Relaxed structures from a DFT study of the reaction O-H* + SiCl4 → O-SiCl3* + HCl (first ligand exchange) on hydroxylated monoclinic ZrO2(-111), with 4.5 bridging OH per nm²

They can include metastable forms and reference structures, such as a clean host or a free molecule. Learned potentials proposed many of the starting structures, and made any amorphous part.

A slab (Cl4H12O78SiZr36), relaxed in r2SCAN+rVV10 with the first 45 atoms held:
131
Lattice="11.9703 0 0 -4.9808 11.1149 0 0 0 27.5" pbc="T T F"
H 0.136 2.003 6.001
H 6.455 5.707 6.001
H 0.808 9.414 6
H 7.439 2.711 6.131
H 1.79 6.416 6.131
H -3.862 10.115 6.135
O -0.314 2.757 6.399
O 6.005 6.461 6.4
O 0.357 10.167 6.4
O 7.946 3.331 6.665
O 2.297 7.037 6.664
O -3.355 10.739 6.665
O 10.665 0.424 7.316
O 5.014 4.129 7.315
O -0.636 7.834 7.316
O 4.149 0.677 7.63
O 8.146 0.699 7.563
Zr 9.684 2.355 7.648
O -1.501 4.382 7.631
O 2.496 4.404 7.561
Zr 4.033 6.059 7.648
O -3.155 8.109 7.562
O 4.819 8.087 7.63
Zr -1.617 9.764 7.647
Zr 3.741 2.632 8.046
Zr -1.91 6.337 8.046
Zr 4.411 10.042 8.046
Zr 6.226 0.108 8.101
Zr 0.575 3.813 8.1
Zr 6.894 7.518 8.101
O 1.751 2.014 8.175
O 8.07 5.719 8.178
O 2.42 9.424 8.178
Zr 0.501 0.4 8.405
Zr 6.821 4.106 8.405
Zr 1.17 7.811 8.405
O 5.89 2.14 8.743
O 0.24 5.845 8.743
O 6.559 9.55 8.743
O -0.659 2.231 9.026
O 5.661 5.936 9.027
O 0.01 9.641 9.027
O 8.57 3.07 9.241
O 2.919 6.775 9.241
O -2.731 10.48 9.241
O 3.788 3.009 9.983
O -1.852 6.725 10.005
O 4.473 10.423 9.977
O 6.669 0.19 10.297
O 1.029 3.891 10.329
O 7.368 7.604 10.322
O 0.253 0.311 10.547
O 6.567 4.031 10.547
O 0.905 7.726 10.542
Zr 5.553 2.033 10.837
Zr 6.238 9.433 10.841
Zr -0.107 5.747 10.877
O -1.405 4.172 11.027
O 4.916 7.877 11.001
O 4.24 0.463 11.052
Zr -0.28 2.33 11.166
Zr 6.042 6.055 11.164
Zr 0.4 9.743 11.152
Zr 8.617 3.554 11.258
Zr 2.968 7.264 11.251
Zr -2.679 10.945 11.285
O 9.745 1.724 11.391
O 4.089 5.435 11.41
O -1.553 9.14 11.432
Zr 8.423 0.162 11.555
Zr 2.767 3.875 11.58
Zr -2.848 7.566 11.621
O 2.457 9.291 11.846
O 1.79 1.838 11.921
O 8.115 5.596 11.907
O 7.288 1.978 12.075
O 1.646 5.711 12.104
O -4.005 9.393 12.125
O 4.529 2.909 12.418
O 5.217 10.312 12.416
O -1.086 6.618 12.512
O -0.227 2.821 13.191
O 6.104 6.56 13.174
O 0.452 10.222 13.178
O 8.963 3.575 13.353
O 3.325 7.367 13.38
O -2.312 10.981 13.545
O 8.106 0.052 13.648
O 2.419 3.776 13.674
O -3.096 7.541 13.764
Zr 1.52 1.777 14.049
Zr 7.808 5.466 14.012
Zr 2.22 9.18 14.005
O 6.58 3.891 14.221
O 0.894 7.609 14.249
O 0.254 0.171 14.314
Zr 7.793 2.084 14.303
Zr 4.57 3.317 14.345
Zr 2.088 5.809 14.324
Zr -3.634 9.475 14.369
Zr 5.233 10.669 14.356
Zr -1.046 6.945 14.526
O 5.826 1.554 14.735
O 6.443 8.883 14.749
O 9.83 1.508 14.795
Zr -1.35 3.503 14.768
O 4.169 5.25 14.753
Zr 4.954 7.253 14.78
Zr -0.487 11.113 14.755
O 0.174 5.235 14.891
O -2.308 5.351 14.909
O 3.319 1.805 15.058
O 4 9.166 15.098
O -1.527 9.083 15.381
O 1.247 10.103 15.617
O 0.389 2.583 15.744
O 6.664 6.257 15.712
O 8.636 3.145 16.002
O 2.975 6.844 16.006
H 7.23 6.756 16.324
H 0.874 3.076 16.412
H 8.184 3.871 16.447
H 2.493 7.515 16.504
H 1.09 9.628 16.452
O -3.405 9.859 16.532
Cl -2.705 7.083 17.061
Si -1.893 9.135 17.114
H -4.031 10.107 17.221
Cl 4.059 0.071 17.322
Cl 0.079 8.151 17.602
Cl -2.504 9.337 19.164

A slab (Cl4H12O78SiZr36), relaxed in r2SCAN+rVV10 with the first 45 atoms held:
131
Lattice="11.9703 0 0 -4.9808 11.1149 0 0 0 27.5" pbc="T T F"
H 0.136 2.003 6.001
H 6.455 5.707 6.001
H 0.808 9.414 6
H 7.439 2.71 6.131
H 1.79 6.416 6.131
H -3.862 10.115 6.135
O -0.314 2.757 6.399
O 6.005 6.461 6.4
O 0.357 10.167 6.4
O 7.946 3.331 6.665
O 2.297 7.037 6.664
O -3.355 10.739 6.665
O 10.665 0.424 7.316
O 5.014 4.129 7.315
O -0.636 7.834 7.316
O 4.15 0.677 7.63
O 8.146 0.699 7.563
Zr 9.684 2.355 7.648
O -1.501 4.382 7.631
O 2.496 4.404 7.561
Zr 4.033 6.059 7.648
O -3.154 8.109 7.562
O 4.819 8.087 7.63
Zr -1.617 9.764 7.648
Zr 3.741 2.632 8.046
Zr -1.91 6.337 8.046
Zr 4.411 10.042 8.046
Zr 6.226 0.108 8.101
Zr 0.575 3.813 8.1
Zr 6.894 7.518 8.101
O 1.75 2.014 8.175
O 8.07 5.719 8.178
O 2.42 9.424 8.178
Zr 0.501 0.4 8.405
Zr 6.821 4.106 8.405
Zr 1.17 7.811 8.405
O 5.89 2.14 8.743
O 0.24 5.845 8.743
O 6.559 9.55 8.743
O -0.659 2.231 9.026
O 5.661 5.936 9.027
O 0.01 9.641 9.027
O 8.57 3.07 9.241
O 2.919 6.775 9.241
O -2.731 10.48 9.24
O 3.797 3.012 9.989
O -1.852 6.72 9.987
O 4.466 10.423 9.99
O 6.688 0.196 10.32
O 1.036 3.901 10.317
O 7.353 7.608 10.317
O 0.242 0.315 10.545
O 6.561 4.019 10.546
O 0.911 7.725 10.546
Zr 5.563 2.03 10.844
Zr -0.087 5.735 10.843
Zr 6.228 9.442 10.848
O 4.247 0.464 11.01
O -1.404 4.169 11.007
O 4.915 7.873 11.013
Zr -0.283 2.341 11.168
Zr 6.036 6.046 11.171
Zr 0.387 9.75 11.171
Zr 8.62 3.558 11.259
Zr 2.969 7.261 11.264
Zr -2.681 10.966 11.26
O 9.742 1.726 11.419
O 4.091 5.43 11.42
O -1.558 9.136 11.419
Zr 8.428 0.157 11.591
Zr 2.775 3.864 11.585
Zr -2.876 7.57 11.581
O 1.778 1.874 11.884
O 8.094 5.583 11.876
O 2.447 9.283 11.887
O 7.304 1.993 12.115
O 1.652 5.699 12.112
O -3.998 9.406 12.11
O 4.542 2.881 12.442
O -1.113 6.582 12.438
O 5.207 10.288 12.448
O -0.217 2.846 13.19
O 6.089 6.532 13.199
O 0.442 10.245 13.194
O 8.993 3.672 13.389
O 3.351 7.365 13.401
O -2.307 11.072 13.394
O 8.089 0.042 13.698
O 2.449 3.754 13.691
O -3.205 7.457 13.684
Zr 1.527 1.78 14.021
Zr 7.847 5.485 14.015
Zr 2.196 9.188 14.026
O 0.936 7.586 14.246
O 0.268 0.178 14.261
Zr 7.766 2.086 14.32
O 6.591 3.879 14.26
Zr 2.114 5.789 14.328
Zr -3.537 9.493 14.322
Zr 4.602 3.26 14.381
Zr -1.051 6.966 14.375
Zr 5.269 10.67 14.394
O 9.84 1.531 14.742
Zr -1.352 3.548 14.776
O 4.19 5.218 14.811
Zr 4.971 7.243 14.799
O -1.465 8.924 14.794
O 6.514 8.889 14.844
Zr -0.683 10.95 14.785
O 5.842 1.49 14.87
O 0.193 5.197 14.868
O 3.321 1.763 15.117
O -2.326 5.469 15.115
O 3.992 9.17 15.131
O 0.38 2.555 15.768
O 6.731 6.256 15.756
O 1.052 9.971 15.759
O 8.669 3.127 16.03
O 2.977 6.839 16.033
O -2.651 10.545 16.031
H 0.887 3.185 16.291
H 7.246 6.894 16.261
H 1.571 10.609 16.261
H 1.879 0.185 16.427
H 8.22 3.879 16.432
H 2.524 7.589 16.435
Cl 10.836 0.082 17.405
Cl 5.482 7.955 18.135
Cl 2.943 10.033 18.5
Si 4.952 9.847 18.625
Cl 5.543 10.221 20.52

A slab (Cl3H11O78SiZr36), relaxed in r2SCAN+rVV10 with the first 45 atoms held:
129
Lattice="11.9703 0 0 -4.9808 11.1149 0 0 0 27.5" pbc="T T F"
H 0.136 2.003 6.001
H 6.455 5.707 6.001
H 0.808 9.414 6
H 7.439 2.711 6.131
H 1.79 6.416 6.131
H -3.862 10.115 6.135
O -0.314 2.757 6.399
O 6.005 6.461 6.4
O 0.357 10.167 6.4
O 7.946 3.331 6.665
O 2.297 7.037 6.664
O -3.355 10.739 6.665
O 10.665 0.424 7.316
O 5.014 4.129 7.315
O -0.636 7.834 7.316
O 4.149 0.677 7.63
O 8.146 0.699 7.563
Zr 9.684 2.355 7.648
O -1.501 4.382 7.631
O 2.496 4.404 7.561
Zr 4.033 6.059 7.648
O -3.155 8.109 7.562
O 4.819 8.087 7.63
Zr -1.617 9.764 7.647
Zr 3.741 2.632 8.046
Zr -1.91 6.337 8.046
Zr 4.411 10.042 8.046
Zr 6.226 0.108 8.101
Zr 0.575 3.813 8.1
Zr 6.894 7.518 8.101
O 1.751 2.014 8.175
O 8.07 5.719 8.178
O 2.42 9.424 8.178
Zr 0.501 0.4 8.405
Zr 6.821 4.106 8.405
Zr 1.17 7.811 8.405
O 5.89 2.14 8.743
O 0.24 5.845 8.743
O 6.559 9.55 8.743
O -0.659 2.231 9.026
O 5.661 5.936 9.027
O 0.01 9.641 9.027
O 8.57 3.07 9.241
O 2.919 6.775 9.241
O -2.731 10.48 9.241
O 3.789 2.997 9.997
O -1.846 6.723 9.989
O 4.461 10.417 9.984
O 6.677 0.199 10.309
O 1.037 3.893 10.33
O 7.353 7.598 10.31
O 0.249 0.319 10.542
O 6.561 4.017 10.546
O 0.911 7.721 10.543
Zr 5.556 2.031 10.848
Zr 6.227 9.438 10.841
Zr -0.093 5.738 10.864
O 4.241 0.463 11.041
O -1.401 4.175 11.027
O 4.92 7.876 11.042
Zr 0.399 9.74 11.138
Zr -0.28 2.338 11.172
Zr 6.04 6.037 11.169
Zr 8.617 3.56 11.26
Zr 2.971 7.249 11.258
Zr -2.686 10.959 11.28
O 9.734 1.741 11.395
O 4.081 5.42 11.399
O -1.549 9.144 11.442
Zr 8.427 0.172 11.578
Zr 2.772 3.853 11.606
Zr -2.867 7.565 11.578
O 1.775 1.854 11.919
O 8.106 5.584 11.883
O 2.461 9.279 11.865
O 7.298 1.996 12.114
O 1.652 5.693 12.121
O -4.007 9.397 12.092
O 5.245 10.386 12.414
O 4.55 2.89 12.461
O -1.101 6.613 12.461
O -0.233 2.793 13.202
O 6.066 6.441 13.185
O 0.491 10.28 13.151
O 8.979 3.653 13.393
O 3.334 7.358 13.394
O -2.401 11.04 13.478
O 8.102 0.039 13.676
O 2.428 3.734 13.712
O -3.182 7.462 13.68
Zr 7.821 5.481 14.03
Zr 2.228 9.171 14.014
Zr 1.501 1.769 14.072
O 0.912 7.609 14.242
Zr 7.798 2.089 14.333
O 6.593 3.874 14.336
Zr 2.082 5.78 14.339
Zr -3.615 9.415 14.341
Zr 4.592 3.257 14.405
Zr -1.073 7.016 14.424
Zr 5.246 10.651 14.371
O 6.366 8.825 14.515
O 0.295 0.128 14.593
Zr -0.561 10.983 14.689
O 9.834 1.514 14.791
Zr -1.355 3.576 14.783
O 0.148 5.219 14.794
O 4.171 5.203 14.801
Zr 4.955 7.234 14.774
O 5.865 1.486 14.853
O -1.502 9.079 14.869
O 3.334 1.702 15.1
O -2.342 5.483 15.084
O 3.969 9.189 15.153
O 6.737 6.373 15.742
O 1.107 9.963 15.712
O 0.359 2.633 15.773
O 8.708 3.156 16.039
O 2.963 6.845 16.014
H 7.258 7.076 16.165
H 1.598 10.515 16.327
H 0.131 1.901 16.357
H 8.268 3.911 16.447
H 2.508 7.584 16.432
O -3.651 8.851 16.417
Cl -1.077 7.432 17.412
Si -2.52 8.923 17.506
Cl -1.534 10.763 17.511
Cl -3.279 8.761 19.386

A slab (Cl3H11O78SiZr36), relaxed in r2SCAN+rVV10 with the first 45 atoms held:
129
Lattice="11.9703 0 0 -4.9808 11.1149 0 0 0 27.5" pbc="T T F"
H 0.136 2.003 6.001
H 6.455 5.707 6.001
H 0.808 9.414 6
H 7.439 2.711 6.131
H 1.79 6.416 6.131
H -3.862 10.115 6.135
O -0.314 2.757 6.399
O 6.005 6.461 6.4
O 0.357 10.167 6.4
O 7.946 3.331 6.665
O 2.297 7.037 6.664
O -3.355 10.739 6.665
O 10.665 0.424 7.316
O 5.014 4.129 7.315
O -0.636 7.834 7.316
O 4.149 0.677 7.63
O 8.146 0.699 7.563
Zr 9.684 2.355 7.648
O -1.501 4.382 7.631
O 2.496 4.404 7.561
Zr 4.033 6.059 7.648
O -3.155 8.109 7.562
O 4.819 8.087 7.63
Zr -1.617 9.764 7.647
Zr 3.741 2.632 8.046
Zr -1.91 6.337 8.046
Zr 4.411 10.042 8.046
Zr 6.226 0.108 8.101
Zr 0.575 3.813 8.1
Zr 6.894 7.518 8.101
O 1.751 2.014 8.175
O 8.07 5.719 8.178
O 2.42 9.424 8.178
Zr 0.501 0.4 8.405
Zr 6.821 4.106 8.405
Zr 1.17 7.811 8.405
O 5.89 2.14 8.743
O 0.24 5.845 8.743
O 6.559 9.55 8.743
O -0.659 2.231 9.026
O 5.661 5.936 9.027
O 0.01 9.641 9.027
O 8.57 3.07 9.241
O 2.919 6.775 9.241
O -2.731 10.48 9.241
O 3.797 3.005 9.995
O -1.846 6.734 9.987
O 4.466 10.432 9.983
O 6.683 0.198 10.312
O 1.041 3.896 10.325
O 7.35 7.602 10.308
O 0.247 0.322 10.545
O 6.564 4.021 10.548
O 0.911 7.72 10.542
Zr 5.559 2.03 10.849
Zr 6.226 9.444 10.847
Zr -0.091 5.737 10.856
O 4.243 0.462 11.025
O -1.405 4.18 11
O 4.917 7.872 11.024
Zr 0.4 9.742 11.128
Zr -0.277 2.341 11.174
Zr 6.041 6.044 11.17
Zr 8.622 3.569 11.256
Zr 2.973 7.249 11.259
Zr -2.687 10.961 11.277
O 9.744 1.742 11.419
O 4.089 5.419 11.411
O -1.544 9.144 11.443
Zr 8.435 0.166 11.585
Zr 2.776 3.853 11.603
Zr -2.878 7.577 11.575
O 1.784 1.857 11.911
O 8.104 5.6 11.88
O 2.458 9.277 11.865
O 7.309 2 12.109
O 1.652 5.691 12.12
O -4.005 9.401 12.08
O 5.206 10.319 12.431
O 4.544 2.87 12.463
O -1.11 6.611 12.453
O 0.496 10.286 13.141
O -0.205 2.879 13.18
O 6.09 6.498 13.195
O 8.992 3.699 13.386
O 3.341 7.353 13.392
O -2.349 11.037 13.468
O 8.094 0.043 13.689
O 2.448 3.735 13.714
O -3.181 7.496 13.692
Zr 7.837 5.494 14.031
Zr 2.24 9.17 14.01
Zr 1.516 1.784 14.057
O 0.923 7.616 14.242
O 0.258 0.175 14.289
Zr 7.797 2.105 14.309
O 6.59 3.879 14.273
Zr 2.098 5.783 14.339
Zr 4.597 3.252 14.408
Zr -1.066 7.031 14.393
Zr -3.591 9.467 14.356
Zr 5.246 10.677 14.391
O 9.834 1.554 14.717
O 6.419 8.851 14.681
Zr -0.549 10.967 14.671
Zr -1.338 3.598 14.763
O 0.159 5.235 14.805
O 4.179 5.204 14.796
Zr 4.966 7.242 14.783
O 5.874 1.489 14.853
O -1.485 9.049 14.925
O 3.341 1.679 15.124
O -2.333 5.523 15.116
O 3.971 9.168 15.129
O 0.352 2.605 15.744
O 6.707 6.271 15.744
O 1.102 9.977 15.732
O 8.701 3.16 16.019
O 2.98 6.843 16.018
H 1.622 10.59 16.262
H 0.104 1.904 16.36
H 7.172 6.798 16.403
H 2.539 7.589 16.439
O -3.543 9.856 16.424
H 8.257 3.896 16.455
Cl 5.804 11.096 17.333
Si -4.428 9.995 17.703
Cl 6.884 8.196 18.434
Cl -3.494 10.982 19.21

A slab (Cl3H11O78SiZr36), relaxed in r2SCAN+rVV10 with the first 45 atoms held:
129
Lattice="11.9703 0 0 -4.9808 11.1149 0 0 0 27.5" pbc="T T F"
H 0.136 2.003 6.001
H 6.455 5.707 6.001
H 0.808 9.414 6
H 7.439 2.711 6.131
H 1.79 6.416 6.131
H -3.862 10.115 6.135
O -0.314 2.757 6.399
O 6.005 6.461 6.4
O 0.357 10.167 6.4
O 7.946 3.331 6.665
O 2.297 7.037 6.664
O -3.355 10.739 6.665
O 10.665 0.424 7.316
O 5.014 4.129 7.315
O -0.636 7.834 7.316
O 4.149 0.677 7.63
O 8.146 0.699 7.563
Zr 9.684 2.355 7.648
O -1.501 4.382 7.631
O 2.496 4.404 7.561
Zr 4.033 6.059 7.648
O -3.155 8.109 7.562
O 4.819 8.087 7.63
Zr -1.617 9.764 7.647
Zr 3.741 2.632 8.046
Zr -1.91 6.337 8.046
Zr 4.411 10.042 8.046
Zr 6.226 0.108 8.101
Zr 0.575 3.813 8.1
Zr 6.894 7.518 8.101
O 1.751 2.014 8.175
O 8.07 5.719 8.178
O 2.42 9.424 8.178
Zr 0.501 0.4 8.405
Zr 6.821 4.106 8.405
Zr 1.17 7.811 8.405
O 5.89 2.14 8.743
O 0.24 5.845 8.743
O 6.559 9.55 8.743
O -0.659 2.231 9.026
O 5.661 5.936 9.027
O 0.01 9.641 9.027
O 8.57 3.07 9.241
O 2.919 6.775 9.241
O -2.731 10.48 9.241
O 3.796 3.011 9.993
O -1.846 6.728 9.989
O 4.469 10.44 9.974
O 6.677 0.2 10.309
O 1.038 3.899 10.325
O 7.353 7.597 10.308
O 0.246 0.321 10.546
O 6.565 4.025 10.546
O 0.907 7.72 10.542
Zr 5.558 2.036 10.848
Zr 6.228 9.439 10.835
Zr -0.091 5.736 10.858
O 4.243 0.465 11.023
O -1.406 4.175 11.001
O 4.916 7.868 11.003
Zr 0.392 9.744 11.143
Zr -0.276 2.342 11.182
Zr 6.038 6.045 11.17
Zr 8.622 3.565 11.261
Zr 2.971 7.253 11.256
Zr -2.684 10.97 11.276
O 9.748 1.734 11.434
O 4.092 5.425 11.416
O -1.548 9.144 11.444
Zr 8.421 0.168 11.566
Zr 2.773 3.859 11.6
Zr -2.872 7.57 11.576
O 1.787 1.87 11.903
O 8.103 5.593 11.89
O 2.45 9.283 11.855
O 7.305 2.004 12.106
O 1.653 5.696 12.119
O -3.999 9.396 12.075
O 5.166 10.268 12.403
O 4.548 2.885 12.456
O -1.11 6.607 12.46
O -0.204 2.906 13.189
O 6.096 6.528 13.197
O 0.479 10.275 13.169
O 9.004 3.679 13.395
O 3.346 7.358 13.388
O -2.313 11.05 13.459
O 8.106 0.055 13.671
O 2.449 3.745 13.709
O -3.18 7.503 13.692
O 0.22 0.194 14.043
Zr 7.842 5.498 14.033
Zr 2.244 9.174 14
Zr 1.525 1.778 14.053
O 0.92 7.616 14.23
Zr 7.799 2.102 14.324
O 6.597 3.89 14.271
Zr 2.094 5.789 14.338
Zr -3.598 9.502 14.297
Zr 5.252 10.684 14.333
Zr 4.6 3.263 14.399
Zr -1.069 7.034 14.404
O 6.453 8.897 14.748
Zr -0.553 10.974 14.729
O 9.842 1.526 14.794
Zr -1.333 3.59 14.774
O 0.161 5.241 14.832
O 4.185 5.219 14.798
Zr 4.967 7.251 14.784
O 5.88 1.498 14.86
O -1.518 9.043 14.962
O 3.354 1.705 15.102
O -2.331 5.516 15.11
O 3.992 9.177 15.115
O 0.372 2.57 15.738
O 1.16 9.956 15.705
O 6.719 6.301 15.76
O 8.685 3.171 16.026
O 2.98 6.859 16.012
O -3.516 10.439 16.214
H 7.238 6.864 16.346
H 1.66 10.504 16.317
H 0.223 1.906 16.421
H 8.233 3.916 16.438
H 2.525 7.605 16.42
Si -2.907 10.092 17.614
Cl -0.996 10.876 17.773
Cl -2.787 8.067 17.954
Cl -3.98 10.898 19.145

A slab (Cl3H11O78SiZr36), relaxed in r2SCAN+rVV10 with the first 45 atoms held:
129
Lattice="11.9703 0 0 -4.9808 11.1149 0 0 0 27.5" pbc="T T F"
H 0.136 2.003 6.001
H 6.455 5.707 6.001
H 0.808 9.414 6
H 7.439 2.71 6.131
H 1.79 6.416 6.131
H -3.862 10.115 6.135
O -0.314 2.757 6.399
O 6.005 6.461 6.4
O 0.357 10.167 6.4
O 7.946 3.331 6.665
O 2.297 7.037 6.664
O -3.355 10.739 6.665
O 10.665 0.424 7.316
O 5.014 4.129 7.315
O -0.636 7.834 7.316
O 4.15 0.677 7.63
O 8.146 0.699 7.563
Zr 9.684 2.355 7.648
O -1.501 4.382 7.631
O 2.496 4.404 7.561
Zr 4.033 6.059 7.648
O -3.154 8.109 7.562
O 4.819 8.087 7.63
Zr -1.617 9.764 7.648
Zr 3.741 2.632 8.046
Zr -1.91 6.337 8.046
Zr 4.411 10.042 8.046
Zr 6.226 0.108 8.101
Zr 0.575 3.813 8.1
Zr 6.894 7.518 8.101
O 1.75 2.014 8.175
O 8.07 5.719 8.178
O 2.42 9.424 8.178
Zr 0.501 0.4 8.405
Zr 6.821 4.106 8.405
Zr 1.17 7.811 8.405
O 5.89 2.14 8.743
O 0.24 5.845 8.743
O 6.559 9.55 8.743
O -0.659 2.231 9.026
O 5.661 5.936 9.027
O 0.01 9.641 9.027
O 8.57 3.07 9.241
O 2.919 6.775 9.241
O -2.731 10.48 9.24
O 3.789 2.997 9.997
O -1.846 6.723 9.989
O 4.461 10.417 9.984
O 6.677 0.198 10.309
O 1.037 3.893 10.33
O 7.353 7.598 10.31
O 0.249 0.319 10.542
O 6.56 4.017 10.546
O 0.911 7.721 10.543
Zr 5.556 2.031 10.848
Zr 6.227 9.438 10.841
Zr -0.093 5.738 10.863
O 4.241 0.463 11.041
O -1.401 4.175 11.027
O 4.92 7.876 11.042
Zr 0.398 9.74 11.138
Zr -0.28 2.338 11.171
Zr 6.04 6.037 11.169
Zr 8.617 3.561 11.26
Zr 2.971 7.249 11.258
Zr -2.686 10.959 11.279
O 9.734 1.741 11.394
O 4.081 5.42 11.398
O -1.549 9.144 11.441
Zr 8.427 0.172 11.578
Zr 2.772 3.853 11.605
Zr -2.868 7.565 11.578
O 1.775 1.854 11.919
O 8.106 5.584 11.883
O 2.461 9.279 11.865
O 7.298 1.996 12.114
O 1.652 5.693 12.121
O -4.007 9.397 12.091
O 5.244 10.385 12.414
O 4.55 2.889 12.461
O -1.101 6.612 12.46
O -0.233 2.793 13.202
O 6.066 6.44 13.185
O 0.491 10.279 13.151
O 8.979 3.653 13.392
O 3.334 7.358 13.393
O -2.402 11.04 13.478
O 8.102 0.038 13.676
O 2.427 3.733 13.712
O -3.183 7.462 13.679
Zr 7.82 5.481 14.03
Zr 2.228 9.171 14.014
Zr 1.5 1.769 14.072
O 0.912 7.609 14.242
Zr 7.798 2.089 14.332
O 6.593 3.874 14.336
Zr 2.082 5.78 14.338
Zr -3.616 9.415 14.34
Zr 4.592 3.257 14.405
Zr -1.073 7.016 14.424
Zr 5.245 10.651 14.37
O 6.365 8.825 14.515
O 0.295 0.128 14.593
Zr -0.561 10.983 14.688
O 9.833 1.515 14.79
Zr -1.356 3.576 14.783
O 0.148 5.218 14.793
O 4.171 5.203 14.8
Zr 4.954 7.234 14.774
O 5.865 1.485 14.852
O -1.503 9.078 14.869
O 3.334 1.702 15.099
O -2.342 5.483 15.083
O 3.969 9.189 15.153
O 6.736 6.373 15.741
O 1.106 9.963 15.712
O 0.359 2.633 15.772
O 8.709 3.156 16.038
O 2.965 6.845 16.013
H 7.257 7.076 16.165
H 1.596 10.515 16.327
H 0.132 1.902 16.358
H 8.269 3.91 16.448
H 2.51 7.584 16.433
O -3.653 8.85 16.417
Cl -1.08 7.43 17.411
Si -2.522 8.922 17.505
Cl -1.535 10.762 17.512
Cl -3.282 8.76 19.385

A slab (Cl3H11O78SiZr36), relaxed in r2SCAN+rVV10 with the first 45 atoms held:
129
Lattice="11.9703 0 0 -4.9808 11.1149 0 0 0 27.5" pbc="T T F"
H 0.136 2.003 6.001
H 6.455 5.707 6.001
H 0.808 9.414 6
H 7.439 2.711 6.131
H 1.79 6.416 6.131
H -3.862 10.115 6.135
O -0.314 2.757 6.399
O 6.005 6.461 6.4
O 0.357 10.167 6.4
O 7.946 3.331 6.665
O 2.297 7.037 6.664
O -3.355 10.739 6.665
O 10.665 0.424 7.316
O 5.014 4.129 7.315
O -0.636 7.834 7.316
O 4.149 0.677 7.63
O 8.146 0.699 7.563
Zr 9.684 2.355 7.648
O -1.501 4.382 7.631
O 2.496 4.404 7.561
Zr 4.033 6.059 7.648
O -3.155 8.109 7.562
O 4.819 8.087 7.63
Zr -1.617 9.764 7.647
Zr 3.741 2.632 8.046
Zr -1.91 6.337 8.046
Zr 4.411 10.042 8.046
Zr 6.226 0.108 8.101
Zr 0.575 3.813 8.1
Zr 6.894 7.518 8.101
O 1.751 2.014 8.175
O 8.07 5.719 8.178
O 2.42 9.424 8.178
Zr 0.501 0.4 8.405
Zr 6.821 4.106 8.405
Zr 1.17 7.811 8.405
O 5.89 2.14 8.743
O 0.24 5.845 8.743
O 6.559 9.55 8.743
O -0.659 2.231 9.026
O 5.661 5.936 9.027
O 0.01 9.641 9.027
O 8.57 3.07 9.241
O 2.919 6.775 9.241
O -2.731 10.48 9.241
O 3.789 2.999 9.994
O -1.846 6.72 9.991
O 4.46 10.416 9.985
O 6.678 0.198 10.307
O 1.036 3.894 10.331
O 7.353 7.598 10.312
O 0.248 0.318 10.543
O 6.56 4.017 10.546
O 0.912 7.721 10.542
Zr 5.556 2.03 10.846
Zr 6.227 9.44 10.844
Zr -0.092 5.737 10.862
O 4.239 0.464 11.034
O -1.399 4.174 11.035
O 4.92 7.876 11.042
Zr 0.4 9.741 11.136
Zr -0.282 2.336 11.176
Zr 6.041 6.037 11.168
Zr 8.617 3.558 11.261
Zr 2.971 7.253 11.259
Zr -2.685 10.958 11.278
O 9.734 1.739 11.393
O 4.079 5.423 11.401
O -1.548 9.142 11.441
Zr 8.427 0.17 11.58
Zr 2.771 3.855 11.603
Zr -2.867 7.563 11.58
O 1.773 1.852 11.92
O 8.109 5.583 11.882
O 2.459 9.28 11.867
O 7.299 1.994 12.111
O 1.648 5.699 12.126
O -4.003 9.395 12.092
O 5.237 10.377 12.418
O 4.543 2.892 12.451
O -1.088 6.615 12.467
O 0.498 10.291 13.141
O -0.243 2.78 13.213
O 6.07 6.438 13.182
O 8.97 3.652 13.393
O 3.324 7.366 13.397
O -2.381 11.039 13.478
O 8.099 0.037 13.68
O 2.422 3.739 13.707
O -3.18 7.457 13.68
Zr 7.821 5.474 14.03
Zr 2.229 9.187 14.022
Zr 1.494 1.76 14.073
Zr 7.79 2.086 14.337
O 6.588 3.875 14.348
Zr 2.094 5.789 14.332
O 0.92 7.614 14.296
Zr -3.613 9.411 14.336
Zr 4.584 3.256 14.392
Zr -1.07 7.009 14.428
Zr 5.247 10.655 14.377
O 0.291 0.122 14.525
O 6.374 8.824 14.522
Zr -0.563 10.999 14.672
O 5.84 1.484 14.783
O 9.832 1.522 14.768
Zr -1.36 3.558 14.797
O 0.166 5.229 14.847
O 4.169 5.204 14.785
Zr 4.963 7.237 14.772
O -1.501 9.071 14.879
O 3.313 1.724 15.121
O -2.333 5.472 15.082
O 3.978 9.176 15.144
O 6.741 6.371 15.741
O 1.08 9.996 15.711
O 0.369 2.62 15.771
O 8.703 3.15 16.037
O 3.011 6.831 16.032
H 7.26 7.078 16.161
H 0.763 9.305 16.303
H 0.872 3.17 16.379
O -3.656 8.838 16.418
H 8.259 3.9 16.451
H 2.611 7.59 16.468
Cl -1.056 7.457 17.427
Si -2.541 8.931 17.518
Cl -1.55 10.761 17.53
Cl -3.299 8.733 19.392
